Relaxed structures from a DFT study of the reaction SiH4(g) → SiH3* + H* (dissociative adsorption; SiH3 goes to the P atom and H to the In atom) at the two atoms of one dimer (bare In and bare P) on clean InP(001)-2×4 with mixed dimers

They can include metastable forms and reference structures, such as a clean host or a free molecule. Learned potentials proposed many of the starting structures, and made any amorphous part.

A slab (H28In50P50Si), relaxed in r2SCAN+rVV10 with the first 56 atoms held:
129
Lattice="16.6476 0 0 0 16.6476 0 0 0 27.5" pbc="T T F"
H 0.994 0 6
H 3.168 0 6
H 7.33 0 6
H 9.317 0 6
H 11.492 0 6
H 15.654 0 6
H 3.168 4.162 6
H 5.155 4.162 6
H 7.33 4.162 6
H 11.492 4.162 6
H 13.479 4.162 6
H 15.654 4.162 6
H 0.994 8.324 6
H 3.168 8.324 6
H 7.33 8.324 6
H 9.317 8.324 6
H 11.492 8.324 6
H 15.654 8.324 6
H 3.168 12.486 6
H 5.155 12.486 6
H 7.33 12.486 6
H 11.492 12.486 6
H 13.479 12.486 6
H 15.654 12.486 6
P 2.081 0 6.929
P 6.243 0 6.929
P 10.405 0 6.929
P 14.567 0 6.929
P 2.081 4.162 6.929
P 6.243 4.162 6.929
P 10.405 4.162 6.929
P 14.567 4.162 6.929
P 2.081 8.324 6.929
P 6.243 8.324 6.929
P 10.405 8.324 6.929
P 14.567 8.324 6.929
P 2.081 12.486 6.929
P 6.243 12.486 6.929
P 10.405 12.486 6.929
P 14.567 12.486 6.929
In 2.081 2.081 8.4
In 6.243 2.081 8.4
In 10.405 2.081 8.4
In 14.567 2.081 8.4
In 2.081 6.243 8.4
In 6.243 6.243 8.4
In 10.405 6.243 8.4
In 14.567 6.243 8.4
In 2.081 10.405 8.4
In 6.243 10.405 8.4
In 10.405 10.405 8.4
In 14.567 10.405 8.4
In 2.081 14.567 8.4
In 6.243 14.567 8.4
In 10.405 14.567 8.4
In 14.567 14.567 8.4
P 4.173 2.069 9.847
P 12.514 2.066 9.847
P 8.342 6.198 9.833
P 4.172 10.394 9.845
P 12.515 10.391 9.844
P 8.342 14.523 9.833
P 0.023 2.115 9.927
P 8.343 2.147 9.868
P 0.023 6.206 9.945
P 4.172 6.249 9.86
P 12.516 6.256 9.861
P 0.023 10.435 9.926
P 8.343 10.471 9.868
P 0.023 14.53 9.945
P 4.173 14.572 9.861
P 12.515 14.579 9.861
In 8.376 8.316 11.24
In 8.376 16.641 11.24
In 4.223 0.007 11.303
In 12.641 0.011 11.309
In 4.212 4.147 11.328
In 12.508 4.149 11.319
In 4.216 8.334 11.301
In 12.645 8.337 11.307
In 4.212 12.468 11.328
In 12.507 12.471 11.319
In 0.049 0.008 11.418
In 8.411 4.201 11.395
In 0.05 8.33 11.421
In 8.41 12.525 11.396
In 0.091 4.149 11.503
In 0.091 12.47 11.499
P 6.31 8.256 12.703
P 10.494 8.261 12.651
P 6.317 16.576 12.714
P 10.489 16.581 12.659
P 6.316 4.208 12.835
P 6.314 12.529 12.836
P 2.18 0.058 12.93
P 14.558 4.102 12.944
P 10.457 4.209 12.878
P 2.18 8.379 12.933
P 14.559 12.42 12.941
P 10.458 12.531 12.877
P 14.627 0.055 12.991
P 2.209 4.106 13.006
P 14.626 8.375 12.992
P 2.206 12.422 13.003
In 13.556 6.247 13.942
In 3.23 6.269 13.942
In 3.212 14.589 13.932
In 13.568 14.568 13.932
In 3.442 2.05 14.129
In 13.342 2.067 14.13
In 3.447 10.368 14.134
In 13.34 10.386 14.132
In 6.47 2.023 14.172
In 10.31 1.997 14.164
In 6.482 10.342 14.168
In 10.304 10.318 14.163
In 6.053 6.276 14.435
In 10.731 6.31 14.422
In 6.026 14.588 14.446
In 10.751 14.623 14.432
In 8.388 7.439 15.511
In 8.383 15.757 15.467
P 8.392 1.645 15.827
P 8.394 9.985 15.837
H 8.468 4.544 17.17
H 8.403 6.862 17.885
Si 8.438 5.435 18.349
H 7.22 5.201 19.159
H 9.656 5.266 19.175

A slab (H28In50P50Si), relaxed in r2SCAN+rVV10 with the first 56 atoms held:
129
Lattice="16.6476 0 0 0 16.6476 0 0 0 27.5" pbc="T T F"
H 0.994 0 6
H 3.168 0 6
H 7.33 0 6
H 9.317 0 6
H 11.492 0 6
H 15.654 0 6
H 3.168 4.162 6
H 5.155 4.162 6
H 7.33 4.162 6
H 11.492 4.162 6
H 13.479 4.162 6
H 15.654 4.162 6
H 0.994 8.324 6
H 3.168 8.324 6
H 7.33 8.324 6
H 9.317 8.324 6
H 11.492 8.324 6
H 15.654 8.324 6
H 3.168 12.486 6
H 5.155 12.486 6
H 7.33 12.486 6
H 11.492 12.486 6
H 13.479 12.486 6
H 15.654 12.486 6
P 2.081 0 6.929
P 6.243 0 6.929
P 10.405 0 6.929
P 14.567 0 6.929
P 2.081 4.162 6.929
P 6.243 4.162 6.929
P 10.405 4.162 6.929
P 14.567 4.162 6.929
P 2.081 8.324 6.929
P 6.243 8.324 6.929
P 10.405 8.324 6.929
P 14.567 8.324 6.929
P 2.081 12.486 6.929
P 6.243 12.486 6.929
P 10.405 12.486 6.929
P 14.567 12.486 6.929
In 2.081 2.081 8.4
In 6.243 2.081 8.4
In 10.405 2.081 8.4
In 14.567 2.081 8.4
In 2.081 6.243 8.4
In 6.243 6.243 8.4
In 10.405 6.243 8.4
In 14.567 6.243 8.4
In 2.081 10.405 8.4
In 6.243 10.405 8.4
In 10.405 10.405 8.4
In 14.567 10.405 8.4
In 2.081 14.567 8.4
In 6.243 14.567 8.4
In 10.405 14.567 8.4
In 14.567 14.567 8.4
P 4.173 2.068 9.847
P 12.514 2.065 9.846
P 8.342 6.199 9.832
P 4.172 10.395 9.845
P 12.515 10.392 9.844
P 8.342 14.522 9.834
P 0.023 2.114 9.926
P 8.343 2.146 9.868
P 0.023 6.206 9.945
P 4.172 6.249 9.86
P 12.516 6.256 9.86
P 0.023 10.436 9.926
P 8.343 10.473 9.868
P 0.023 14.529 9.946
P 4.173 14.571 9.862
P 12.515 14.578 9.862
In 8.376 8.317 11.238
In 8.377 16.64 11.24
In 4.224 0.007 11.303
In 12.64 0.01 11.31
In 4.211 4.147 11.327
In 12.508 4.149 11.317
In 4.217 8.334 11.3
In 12.646 8.337 11.306
In 4.214 12.469 11.331
In 12.505 12.471 11.321
In 0.049 0.008 11.418
In 8.41 4.2 11.394
In 0.049 8.331 11.42
In 8.41 12.525 11.399
In 0.09 4.148 11.501
In 0.091 12.47 11.5
P 10.493 8.262 12.649
P 6.311 8.254 12.703
P 6.317 16.575 12.714
P 10.489 16.581 12.661
P 6.314 4.208 12.834
P 6.315 12.527 12.842
P 2.18 0.057 12.93
P 14.558 4.103 12.943
P 10.458 4.208 12.874
P 2.179 8.379 12.931
P 14.559 12.42 12.943
P 10.457 12.529 12.883
P 14.626 0.054 12.991
P 2.207 4.104 13.004
P 14.626 8.375 12.991
P 2.207 12.423 13.004
In 13.557 6.247 13.943
In 3.225 6.268 13.941
In 3.214 14.589 13.936
In 13.568 14.568 13.936
In 3.442 2.049 14.126
In 13.342 2.067 14.126
In 3.446 10.367 14.132
In 13.34 10.384 14.131
In 6.471 2.023 14.17
In 10.311 1.999 14.164
In 6.481 10.336 14.173
In 10.303 10.314 14.166
In 6.046 6.275 14.435
In 10.732 6.309 14.416
In 6.029 14.59 14.449
In 10.751 14.625 14.436
In 8.386 7.423 15.513
In 8.385 15.762 15.474
P 8.393 1.656 15.828
P 8.394 9.97 15.842
H 7.354 4.585 17.744
H 9.79 4.689 17.836
H 8.479 6.716 17.908
Si 8.524 5.275 18.325
H 8.471 5.244 19.806

A slab (H28In50P50Si), relaxed in r2SCAN+rVV10 with the first 56 atoms held:
129
Lattice="16.6476 0 0 0 16.6476 0 0 0 27.5" pbc="T T F"
H 0.994 0 6
H 3.168 0 6
H 7.33 0 6
H 9.317 0 6
H 11.492 0 6
H 15.654 0 6
H 3.168 4.162 6
H 5.155 4.162 6
H 7.33 4.162 6
H 11.492 4.162 6
H 13.479 4.162 6
H 15.654 4.162 6
H 0.994 8.324 6
H 3.168 8.324 6
H 7.33 8.324 6
H 9.317 8.324 6
H 11.492 8.324 6
H 15.654 8.324 6
H 3.168 12.486 6
H 5.155 12.486 6
H 7.33 12.486 6
H 11.492 12.486 6
H 13.479 12.486 6
H 15.654 12.486 6
P 2.081 0 6.929
P 6.243 0 6.929
P 10.405 0 6.929
P 14.567 0 6.929
P 2.081 4.162 6.929
P 6.243 4.162 6.929
P 10.405 4.162 6.929
P 14.567 4.162 6.929
P 2.081 8.324 6.929
P 6.243 8.324 6.929
P 10.405 8.324 6.929
P 14.567 8.324 6.929
P 2.081 12.486 6.929
P 6.243 12.486 6.929
P 10.405 12.486 6.929
P 14.567 12.486 6.929
In 2.081 2.081 8.4
In 6.243 2.081 8.4
In 10.405 2.081 8.4
In 14.567 2.081 8.4
In 2.081 6.243 8.4
In 6.243 6.243 8.4
In 10.405 6.243 8.4
In 14.567 6.243 8.4
In 2.081 10.405 8.4
In 6.243 10.405 8.4
In 10.405 10.405 8.4
In 14.567 10.405 8.4
In 2.081 14.567 8.4
In 6.243 14.567 8.4
In 10.405 14.567 8.4
In 14.567 14.567 8.4
P 4.173 2.069 9.847
P 12.514 2.066 9.847
P 8.342 6.2 9.833
P 4.172 10.394 9.845
P 12.514 10.39 9.846
P 8.342 14.522 9.833
P 0.023 2.114 9.926
P 8.343 2.148 9.868
P 0.023 6.206 9.945
P 4.172 6.249 9.859
P 12.516 6.256 9.861
P 0.023 10.436 9.926
P 8.343 10.471 9.869
P 0.023 14.529 9.945
P 4.173 14.571 9.861
P 12.515 14.578 9.862
In 8.376 8.316 11.241
In 8.376 16.641 11.238
In 4.222 0.007 11.303
In 12.64 0.01 11.309
In 4.212 4.148 11.327
In 12.507 4.149 11.318
In 4.216 8.333 11.301
In 12.642 8.335 11.309
In 4.212 12.469 11.329
In 12.506 12.47 11.32
In 0.049 0.008 11.417
In 8.41 4.203 11.396
In 0.05 8.331 11.419
In 8.41 12.524 11.398
In 0.092 4.148 11.501
In 0.091 12.47 11.5
P 6.31 8.254 12.704
P 10.491 8.259 12.656
P 6.317 16.578 12.711
P 10.488 16.582 12.658
P 6.314 4.212 12.834
P 6.314 12.532 12.838
P 2.179 0.056 12.93
P 14.56 4.099 12.942
P 10.458 4.212 12.876
P 2.179 8.378 12.932
P 14.56 12.42 12.942
P 10.457 12.532 12.88
P 14.627 0.053 12.99
P 2.208 4.103 13.004
P 14.627 8.376 12.991
P 2.207 12.423 13.004
In 13.565 6.244 13.938
In 3.226 6.266 13.94
In 3.216 14.589 13.934
In 13.566 14.567 13.932
In 3.443 2.047 14.127
In 13.341 2.064 14.128
In 3.444 10.367 14.131
In 13.34 10.385 14.133
In 6.473 2.026 14.167
In 10.309 2 14.161
In 6.476 10.341 14.165
In 10.303 10.318 14.164
In 6.047 6.277 14.439
In 10.746 6.307 14.428
In 6.032 14.594 14.447
In 10.749 14.627 14.434
In 8.394 7.41 15.521
In 8.386 15.773 15.472
P 8.393 1.663 15.825
P 8.391 9.967 15.826
H 8.458 7.063 17.864
H 6.585 8.484 18.453
Si 7.844 7.893 18.953
H 8.814 8.933 19.352
H 7.569 6.973 20.082
